Relaxed structures from a DFT study of Ruddlesden-Popper Sr2TiO4 with 1 Pb for Sr in 4 formula units; stress-free

They can include metastable forms, forms that only their symmetry keeps from distorting, and reference structures, such as a clean host or a free molecule. Many lattices were held, and may come from another functional. Learned potentials proposed many of the starting structures, and made any amorphous part.

A crystal, started in the Ruddlesden–Popper n = 1 structure (PbSr7Ti4O16), relaxed in PBEsol with the lattice free:
{"group": "Cm", "cell": {"a": 7.761, "b": 7.748, "c": 12.543, "beta": 90.46}, "sites": [["O", "2a", 0.0001, 0.5, 0.6578], ["O", "2a", 0.2476, 0, 0.5006], ["O", "2a", 0.2476, 0.5, 0.5007], ["O", "2a", 0.255, 0.5, 0.9916], ["O", "2a", 0.2594, 0, 0.0012], ["O", "2a", 0.493, 0.5, 0.3448], ["O", "2a", 0.4954, 0, 0.3417], ["O", "2a", 0.4983, 0.5, 0.659], ["O", "4b", 0.0064, 0.2533, 0.9966], ["O", "4b", 0.2546, 0.2446, 0.8403], ["O", "4b", 0.2643, 0.2687, 0.1577], ["O", "4b", 0.4977, 0.25, 0.5006], ["Pb", "2a", 0.4818, 0.5, 0.1536], ["Sr", "2a", 0.0023, 0.5, 0.1439], ["Sr", "2a", 0.0023, 0, 0.8566], ["Sr", "2a", 0.4998, 0, 0.8539], ["Sr", "4b", 0.2484, 0.2499, 0.3548], ["Sr", "4b", 0.2505, 0.2498, 0.6453], ["Ti", "2a", 0.499, 0.5, 0.5031], ["Ti", "2a", 0.4995, 0, 0.5003], ["Ti", "4b", 0.2498, 0.2495, 0.9972]]}

A crystal, started in the Ruddlesden–Popper n = 1 structure (PbSr7Ti4O16), relaxed in r2SCAN+rVV10 with the lattice free:
{"group": "Cm", "cell": {"a": 7.768, "b": 7.755, "c": 12.599, "beta": 90.55}, "sites": [["O", "2a", 0.247, 0.5, 0.5009], ["O", "2a", 0.247, 0, 0.5002], ["O", "2a", 0.2561, 0.5, 0.9921], ["O", "2a", 0.2598, 0, 0.001], ["O", "2a", 0.4917, 0.5, 0.3452], ["O", "2a", 0.4953, 0, 0.3419], ["O", "2a", 0.4989, 0.5, 0.6586], ["O", "2a", 0.4997, 0, 0.6575], ["O", "4b", 0.0073, 0.2534, 0.9968], ["O", "4b", 0.2546, 0.2455, 0.8408], ["O", "4b", 0.2658, 0.2693, 0.1574], ["O", "4b", 0.4972, 0.25, 0.5005], ["Pb", "2a", 0.4819, 0.5, 0.1539], ["Sr", "2a", 0.0008, 0.5, 0.8536], ["Sr", "2a", 0.0022, 0.5, 0.1442], ["Sr", "2a", 0.0025, 0, 0.8561], ["Sr", "4b", 0.2472, 0.2497, 0.3544], ["Sr", "4b", 0.2501, 0.2496, 0.6456], ["Ti", "2a", 0.4981, 0.5, 0.5028], ["Ti", "2a", 0.4987, 0, 0.5003], ["Ti", "4b", 0.2505, 0.2495, 0.9973]]}

A crystal, started in the Ruddlesden–Popper n = 1 structure (PbSr7Ti4O16), relaxed in LDA with the lattice free:
{"group": "Cm", "cell": {"a": 7.683, "b": 7.673, "c": 12.423, "beta": 90.45}, "sites": [["O", "2a", 0.0002, 0.5, 0.6581], ["O", "2a", 0.2478, 0, 0.5005], ["O", "2a", 0.2479, 0.5, 0.5006], ["O", "2a", 0.2541, 0.5, 0.9919], ["O", "2a", 0.2589, 0, 0.001], ["O", "2a", 0.4934, 0.5, 0.3444], ["O", "2a", 0.4958, 0, 0.3412], ["O", "2a", 0.4986, 0.5, 0.6594], ["O", "4b", 0.0056, 0.2532, 0.9967], ["O", "4b", 0.2541, 0.2449, 0.8399], ["O", "4b", 0.2636, 0.2682, 0.1581], ["O", "4b", 0.498, 0.25, 0.5005], ["Pb", "2a", 0.4838, 0.5, 0.1538], ["Sr", "2a", 0.0003, 0.5, 0.8539], ["Sr", "2a", 0.0025, 0, 0.8566], ["Sr", "2a", 0.0026, 0.5, 0.1439], ["Sr", "4b", 0.2483, 0.2499, 0.3548], ["Sr", "4b", 0.2504, 0.2498, 0.6454], ["Ti", "2a", 0.4988, 0.5, 0.5031], ["Ti", "2a", 0.4992, 0, 0.5002], ["Ti", "4b", 0.2506, 0.2495, 0.9974]]}
